Relaxed structures from a DFT study of NO adsorbed on Ni(111)

They can include metastable forms and reference structures, such as a clean host or a free molecule. Learned potentials proposed many of the starting structures, and made any amorphous part.

A slab (NNi64O, net moment 38.1 μB), relaxed in rev-vdW-DF2 with the first 32 atoms held:
66
Lattice="9.8909 0 0 -4.9455 8.5658 0 0 0 22.5" pbc="T T F"
Ni 0 0 6
Ni 2.473 0 6
Ni 4.946 0 6
Ni 7.418 0 6
Ni -1.236 2.141 6
Ni 1.236 2.141 6
Ni 3.709 2.141 6
Ni 6.182 2.141 6
Ni -2.473 4.283 6
Ni 0 4.283 6
Ni 2.473 4.283 6
Ni 4.946 4.283 6
Ni -3.709 6.424 6
Ni -1.236 6.424 6
Ni 1.236 6.424 6
Ni 3.709 6.424 6
Ni 0 1.428 8.019
Ni 2.473 1.428 8.019
Ni 4.946 1.428 8.019
Ni 7.418 1.428 8.019
Ni -1.236 3.569 8.019
Ni 1.236 3.569 8.019
Ni 3.709 3.569 8.019
Ni 6.182 3.569 8.019
Ni -2.473 5.71 8.019
Ni 0 5.71 8.019
Ni 2.473 5.71 8.019
Ni 4.946 5.71 8.019
Ni -3.709 7.852 8.019
Ni -1.236 7.852 8.019
Ni 1.236 7.852 8.019
Ni 3.709 7.852 8.019
Ni 1.24 0.72 10.042
Ni 3.712 0.712 10.031
Ni 6.189 0.713 10.031
Ni 8.662 0.721 10.043
Ni 2.469 2.849 10.042
Ni 0.004 2.853 10.018
Ni 4.95 2.853 10.03
Ni 7.431 2.851 10.042
Ni -1.226 4.988 10.042
Ni 1.234 4.987 10.043
Ni 3.711 4.993 10.024
Ni 6.187 4.994 10.023
Ni -2.468 7.135 10.03
Ni 0.005 7.133 10.031
Ni 2.477 7.136 10.031
Ni 4.95 7.138 10.024
Ni 3.72 2.133 12.029
Ni 6.182 2.135 12.03
Ni 2.516 4.3 12.015
Ni 4.951 4.28 12.026
Ni 7.386 4.302 12.015
Ni -3.704 6.421 12.026
Ni -1.231 6.427 12.03
Ni 1.242 6.427 12.03
Ni 3.714 6.422 12.027
Ni 4.952 8.52 12.015
Ni -2.46 8.561 12.029
Ni 0.006 8.562 12.031
Ni 2.474 8.56 12.03
Ni 1.252 2.133 12.119
Ni 8.649 2.132 12.119
Ni 0.006 4.293 12.119
N 0.004 2.853 13.302
O -0.001 2.855 14.513

A slab (NNi64O, net moment 38.2 μB), relaxed in rev-vdW-DF2 with the first 32 atoms held:
66
Lattice="9.8909 0 0 -4.9455 8.5658 0 0 0 22.5" pbc="T T F"
Ni 0 0 6
Ni 2.473 0 6
Ni 4.946 0 6
Ni 7.418 0 6
Ni -1.236 2.141 6
Ni 1.236 2.141 6
Ni 3.709 2.141 6
Ni 6.182 2.141 6
Ni -2.473 4.283 6
Ni 0 4.283 6
Ni 2.473 4.283 6
Ni 4.946 4.283 6
Ni -3.709 6.424 6
Ni -1.236 6.424 6
Ni 1.236 6.424 6
Ni 3.709 6.424 6
Ni 0 1.428 8.019
Ni 2.473 1.428 8.019
Ni 4.946 1.428 8.019
Ni 7.418 1.428 8.019
Ni -1.236 3.569 8.019
Ni 1.236 3.569 8.019
Ni 3.709 3.569 8.019
Ni 6.182 3.569 8.019
Ni -2.473 5.71 8.019
Ni 0 5.71 8.019
Ni 2.473 5.71 8.019
Ni 4.946 5.71 8.019
Ni -3.709 7.852 8.019
Ni -1.236 7.852 8.019
Ni 1.236 7.852 8.019
Ni 3.709 7.852 8.019
Ni 1.236 0.715 10.028
Ni 3.721 0.707 10.047
Ni 6.182 0.711 10.034
Ni 8.643 0.707 10.048
Ni 0.001 2.854 10.028
Ni 2.472 2.854 10.028
Ni 4.943 2.852 10.026
Ni 7.421 2.852 10.026
Ni -1.232 4.996 10.026
Ni 1.236 5.01 10.047
Ni 3.705 4.996 10.026
Ni 6.182 4.997 10.031
Ni -2.471 7.142 10.026
Ni 0.002 7.14 10.034
Ni 2.47 7.14 10.034
Ni 4.944 7.142 10.026
Ni 0.002 0 12.026
Ni 2.471 0 12.026
Ni -1.235 2.143 12.026
Ni 1.237 2.142 12.028
Ni 3.708 2.143 12.026
Ni 6.182 2.185 12.013
Ni -2.471 4.282 12.027
Ni -0.001 4.281 12.026
Ni 2.474 4.281 12.025
Ni 4.944 4.282 12.027
Ni -3.709 6.426 12.027
Ni -1.274 6.403 12.012
Ni 3.747 6.403 12.013
Ni 4.934 0.006 12.128
Ni 7.43 0.007 12.128
Ni 1.236 6.412 12.127
N 1.237 7.852 13.311
O 1.237 7.851 14.522
